Relaxed crystal structures

YSb3Te6 (R-3m), relaxed in r2SCAN+rVV10:
{"group": "R-3m", "cell": {"a": 8.602, "c": 31.449}, "sites": [["Y", "6c", 0, 0, 0.3917], ["Sb", "18h", 0.5022, 0.4978, 0.3987], ["Te", "3a", 0, 0, 0], ["Te", "9e", 0.5, 0, 0], ["Te", "6c", 0, 0, 0.2156], ["Te", "18h", 0.4991, 0.5009, 0.2168]]}
